Relaxed structures: Pna21 BiInO3(100) on P4/nmm CaHBr(001)

2 cells of BiInO3(100) on 6 of CaHBr(001), with [010] along [110]; the film is strained by −2.1% and −3.3% in the plane and +2.7% along its normal. The learned potential PET-MAD placed the film on the substrate, for up to three pairs of terminations. DFT then relaxed up to 6 Å on each side of the interface, with the rest of the substrate held and the rest of the film rigid, and the same atoms of each slab alone.

The interface (28 Bi, 36 Br, 36 Ca, 36 H, 28 In and 84 O atoms), relaxed in r2SCAN+rVV10:
248
Lattice="3.8405 3.8405 0 -11.5215 11.5215 0 0 0 57.6" pbc="T T F"
Br -1.922 3.845 6.818
Br 1.919 3.845 6.818
Br -5.762 7.685 6.818
Br -1.922 7.685 6.818
Br -9.603 11.526 6.818
Br -5.762 11.526 6.818
Ca -0.001 1.923 8.174
Ca -3.842 5.763 8.174
Ca -0.001 5.763 8.174
Ca -7.682 9.604 8.174
Ca -3.842 9.604 8.174
Ca -7.682 13.444 8.174
H -0.001 0.002 9.462
H 1.914 1.922 9.46
H -3.841 3.843 9.462
H -0.001 3.843 9.462
H -1.927 5.762 9.46
H 1.914 5.762 9.46
H -7.681 7.683 9.462
H -3.841 7.683 9.462
H -5.767 9.603 9.46
H -1.927 9.603 9.46
H -7.681 11.524 9.462
H -5.767 13.443 9.46
Ca -1.926 3.843 10.755
Ca 1.914 3.843 10.755
Ca -5.767 7.683 10.755
Ca -1.926 7.683 10.755
Ca -9.607 11.524 10.755
Ca -5.767 11.524 10.755
Br 0 1.92 12.055
Br -3.84 5.761 12.055
Br 0 5.761 12.055
Br -7.681 9.601 12.055
Br -3.841 9.601 12.055
Br -7.681 13.442 12.055
Br -1.92 3.841 14.726
Br 1.92 3.841 14.726
Br -5.761 7.681 14.726
Br -1.92 7.681 14.726
Br -9.601 11.521 14.726
Br -5.761 11.521 14.726
Ca 0 1.92 16.038
Ca -3.84 5.761 16.038
Ca 0 5.761 16.038
Ca -7.681 9.601 16.038
Ca -3.841 9.601 16.038
Ca -7.681 13.442 16.038
H 0 0 17.331
H -1.92 1.92 17.331
H 1.92 1.92 17.331
H -3.841 3.841 17.331
H 0 3.841 17.331
H -5.761 5.761 17.331
H -1.92 5.761 17.331
H -7.681 7.681 17.331
H -3.84 7.681 17.331
H -9.601 9.601 17.331
H -5.761 9.601 17.331
H -7.681 11.521 17.331
Ca -1.92 3.841 18.623
Ca 1.92 3.841 18.623
Ca -5.761 7.681 18.623
Ca -1.92 7.681 18.623
Ca -9.601 11.521 18.623
Ca -5.761 11.521 18.623
Br 0 1.92 19.935
Br -3.84 5.761 19.935
Br 0 5.761 19.935
Br -7.681 9.601 19.935
Br -3.841 9.601 19.935
Br -7.681 13.442 19.935
Br -1.92 3.841 22.606
Br 1.92 3.841 22.606
Br -5.761 7.681 22.606
Br -1.92 7.681 22.606
Br -9.601 11.521 22.606
Br -5.761 11.521 22.606
Ca -0.007 1.927 23.923
Ca -3.839 5.763 23.941
Ca -0.008 5.769 23.886
Ca -7.676 9.595 23.917
Ca -3.833 9.594 23.881
Ca -7.683 13.44 23.9
H -0.015 3.876 25.181
H -1.901 5.773 25.203
H 1.885 5.775 25.184
H -3.83 7.703 25.196
H -0.009 7.666 25.206
H -5.728 9.588 25.173
H -1.938 9.593 25.2
H -7.686 11.519 25.175
H -3.828 11.487 25.176
H -9.602 13.437 25.178
H -5.763 13.442 25.178
H -7.68 15.359 25.181
Ca 1.913 3.845 26.425
Ca -5.755 11.512 26.42
Ca -1.939 3.861 26.488
Ca -5.745 7.666 26.477
Ca -1.922 7.688 26.508
Ca -9.602 11.515 26.486
Br -0.038 1.96 27.681
Br -3.839 5.779 27.73
Br -7.639 9.558 27.677
Br -7.688 13.43 27.788
Br 0.005 5.756 27.927
Br -3.853 9.611 27.916
O -2.687 4.399 30.419
O 0.545 1.133 30.544
O -5.254 6.979 30.464
O -8.579 10.228 30.477
Bi -0.466 3.424 31.005
O -1.933 7.728 30.967
Bi -6.189 9.157 31.001
O -7.729 13.465 31.108
Bi -3.382 6.229 31.484
In 0.003 6.883 31.499
O -1.887 2.007 31.65
In 2.998 3.871 31.61
O -7.655 7.781 31.633
In -2.753 9.656 31.551
Bi -9.185 11.97 31.603
In -5.783 12.645 31.555
O -0.853 5.172 32.423
O 1.224 3.12 32.523
O -4.503 8.844 32.465
O -6.58 10.901 32.472
O -3.517 3.99 33.367
O -9.261 9.692 33.437
O -0.106 0.448 33.544
O -5.817 6.194 33.48
O -2.817 6.857 34.082
Bi 1.456 5.301 34.194
Bi -4.316 11.072 34.197
O -8.579 12.61 34.2
In 1.023 2.012 34.434
In -1.876 4.919 34.407
In -4.734 7.767 34.417
In -7.624 10.673 34.424
O -0.931 3.009 34.736
O -6.679 8.753 34.734
Bi -1.285 8.239 34.829
Bi -7.045 14.009 34.867
O -0.348 5.975 35.497
O -6.082 11.702 35.523
O 1.819 3.641 35.666
O -3.941 9.402 35.666
O -2.982 4.6 36.291
O -8.743 10.361 36.291
O 0.54 1.302 36.49
O -5.221 7.063 36.49
Bi -0.263 3.33 37.137
Bi -6.024 9.09 37.137
O -1.864 7.809 37.219
O -7.625 13.57 37.219
In 2.958 3.919 37.521
In 0.067 6.791 37.503
In -2.803 9.679 37.521
In -5.694 12.552 37.503
O -1.903 2.008 37.801
O -7.664 7.769 37.801
Bi -3.19 6.169 37.887
Bi -8.951 11.93 37.887
O -1.159 5.371 38.532
O -6.92 11.132 38.532
O 1.307 3.123 38.73
O -4.454 8.884 38.73
O -3.494 4.08 39.359
O -9.255 9.841 39.359
O -0.196 0.571 39.554
O -5.957 6.332 39.554
Bi 1.612 5.206 40.203
Bi -4.149 10.966 40.203
O -2.863 6.81 40.285
O -8.623 12.57 40.285
In 1.028 1.99 40.586
In -1.843 4.88 40.567
In -4.733 7.751 40.586
In -7.603 10.641 40.567
O -0.903 3.01 40.869
O -6.664 8.771 40.869
Bi -1.221 8.133 40.951
Bi -6.982 13.893 40.951
O -0.421 6.102 41.598
O -6.181 11.863 41.598
O 1.819 3.641 41.797
O -3.941 9.402 41.797
O -2.982 4.6 42.422
O -8.743 10.361 42.422
O 0.54 1.302 42.62
O -5.221 7.063 42.62
Bi -0.263 3.33 43.267
O -1.864 7.809 43.349
Bi -6.024 9.09 43.267
O -7.625 13.57 43.349
In 0.067 6.791 43.634
In -5.694 12.552 43.634
In 2.958 3.919 43.652
In -2.803 9.679 43.652
O -1.903 2.008 43.931
O -7.664 7.769 43.931
Bi -3.19 6.169 44.017
Bi -8.951 11.93 44.017
O -1.159 5.371 44.663
O -6.92 11.132 44.663
O 1.307 3.123 44.861
O -4.454 8.884 44.861
O -3.494 4.08 45.489
O -9.255 9.841 45.489
O -0.148 0.54 45.661
O -5.908 6.3 45.661
Bi 1.564 5.236 46.279
Bi -4.196 10.996 46.279
O -2.87 6.807 46.418
O -8.631 12.568 46.418
In 0.992 1.991 46.737
In -1.859 4.865 46.736
In -4.769 7.752 46.737
In -7.619 10.626 46.736
O -0.942 2.983 47.036
Bi -1.276 8.189 47.019
O -6.703 8.744 47.036
Bi -7.037 13.95 47.019
O -0.352 6.098 47.599
O -6.112 11.859 47.599
O 1.85 3.654 47.807
O -3.911 9.415 47.807
O -2.998 4.687 48.659
O -8.759 10.448 48.659
O 0.641 1.197 48.792
O -5.12 6.958 48.792
O -1.83 7.788 49.457
O -7.591 13.549 49.457
Bi -0.153 3.333 49.603
In 2.904 3.94 49.645
In 0.176 6.685 49.569
Bi -5.914 9.094 49.603
In -2.857 9.701 49.645
In -5.585 12.445 49.569
O -1.794 2.038 50.135
O -7.555 7.798 50.135
Bi -3.063 6.267 50.257
Bi -8.824 12.028 50.257
O -1.077 5.478 50.676
O -6.838 11.239 50.676
O 1.573 2.868 50.804
O -4.188 8.629 50.804

The strained slab of Pna21 BiInO3(100) alone (28 Bi, 28 In and 84 O atoms), relaxed in r2SCAN+rVV10:
140
Lattice="3.8405 3.8405 0 -11.5215 11.5215 0 0 0 33.6" pbc="T T F"
O -2.744 4.416 6.619
O -8.505 10.177 6.619
O 0.507 1.179 6.667
O -5.253 6.939 6.667
Bi -0.459 3.411 7.17
O -1.952 7.716 7.214
Bi -6.22 9.171 7.17
O -7.713 13.477 7.213
Bi -3.412 6.217 7.684
In -0.013 6.889 7.718
Bi -9.173 11.977 7.684
In -5.774 12.65 7.718
O -1.887 2.022 7.836
In 3.005 3.884 7.768
O -7.647 7.783 7.837
In -2.756 9.645 7.768
O -0.834 5.15 8.62
O -6.595 10.911 8.62
O 1.233 3.102 8.662
O -4.528 8.863 8.662
O -3.513 3.962 9.59
O -9.274 9.723 9.59
O -0.083 0.439 9.698
O -5.843 6.2 9.698
O -2.819 6.856 10.309
O -8.58 12.617 10.309
Bi 1.448 5.309 10.38
Bi -4.313 11.07 10.38
In 1.024 2.013 10.599
In -1.872 4.92 10.591
In -4.737 7.774 10.599
In -7.633 10.681 10.591
O -0.928 3.002 10.918
O -6.689 8.764 10.918
Bi -1.291 8.247 11.031
Bi -7.051 14.007 11.031
O -0.337 5.957 11.691
O -6.098 11.718 11.691
O 1.818 3.641 11.846
O -3.942 9.402 11.846
O -2.983 4.6 12.471
O -8.743 10.361 12.471
O 0.539 1.302 12.669
O -5.221 7.063 12.669
Bi -0.264 3.329 13.317
Bi -6.025 9.09 13.317
O -1.865 7.809 13.399
O -7.626 13.57 13.399
In 2.957 3.918 13.701
In 0.066 6.791 13.683
In -2.804 9.679 13.701
In -5.695 12.551 13.683
O -1.904 2.008 13.981
O -7.665 7.769 13.981
Bi -3.191 6.169 14.066
Bi -8.952 11.93 14.066
O -1.16 5.371 14.712
O -6.921 11.131 14.712
O 1.306 3.123 14.91
O -4.454 8.884 14.91
O -3.495 4.08 15.539
O -9.256 9.841 15.539
O -0.197 0.571 15.733
O -5.958 6.332 15.733
Bi 1.611 5.205 16.383
Bi -4.149 10.966 16.383
O -2.863 6.809 16.464
O -8.624 12.57 16.464
In -1.844 4.88 16.747
In -7.604 10.64 16.747
In 1.027 1.99 16.765
In -4.734 7.751 16.765
O -0.904 3.01 17.049
O -6.665 8.771 17.049
Bi -1.222 8.132 17.131
Bi -6.983 13.893 17.131
O -0.422 6.102 17.778
O -6.182 11.863 17.778
O 1.818 3.641 17.976
O -3.942 9.402 17.976
O -2.983 4.6 18.602
O -8.743 10.361 18.602
O 0.539 1.302 18.8
O -5.221 7.063 18.8
Bi -0.264 3.329 19.447
Bi -6.025 9.09 19.447
O -1.865 7.809 19.529
O -7.626 13.57 19.529
In 2.957 3.918 19.831
In 0.066 6.791 19.813
In -2.804 9.679 19.831
In -5.695 12.551 19.813
O -1.904 2.008 20.111
O -7.665 7.769 20.111
Bi -3.191 6.169 20.197
Bi -8.952 11.93 20.197
O -1.16 5.371 20.842
O -6.921 11.131 20.842
O 1.306 3.123 21.041
O -4.454 8.884 21.041
O -3.495 4.08 21.669
O -9.256 9.841 21.669
O -0.149 0.539 21.841
O -5.909 6.3 21.841
Bi 1.564 5.235 22.459
Bi -4.197 10.996 22.459
O -2.871 6.807 22.597
O -8.632 12.568 22.597
In 0.991 1.991 22.916
In -1.859 4.865 22.916
In -4.77 7.751 22.916
In -7.62 10.626 22.916
O -0.943 2.983 23.216
Bi -1.277 8.189 23.199
O -6.704 8.743 23.216
Bi -7.038 13.95 23.199
O -0.353 6.098 23.778
O -6.113 11.859 23.778
O 1.849 3.654 23.987
O -3.912 9.415 23.987
O -2.999 4.687 24.839
O -8.76 10.448 24.839
O 0.64 1.197 24.972
O -5.12 6.958 24.972
O -1.831 7.788 25.637
O -7.592 13.549 25.637
In 0.175 6.684 25.749
In -5.586 12.445 25.749
Bi -0.154 3.333 25.783
In 2.903 3.94 25.825
Bi -5.915 9.094 25.783
In -2.858 9.701 25.825
O -1.795 2.037 26.314
O -7.556 7.798 26.314
Bi -3.064 6.267 26.437
Bi -8.825 12.027 26.437
O -1.078 5.478 26.855
O -6.839 11.239 26.855
O 1.572 2.867 26.983
O -4.189 8.628 26.983
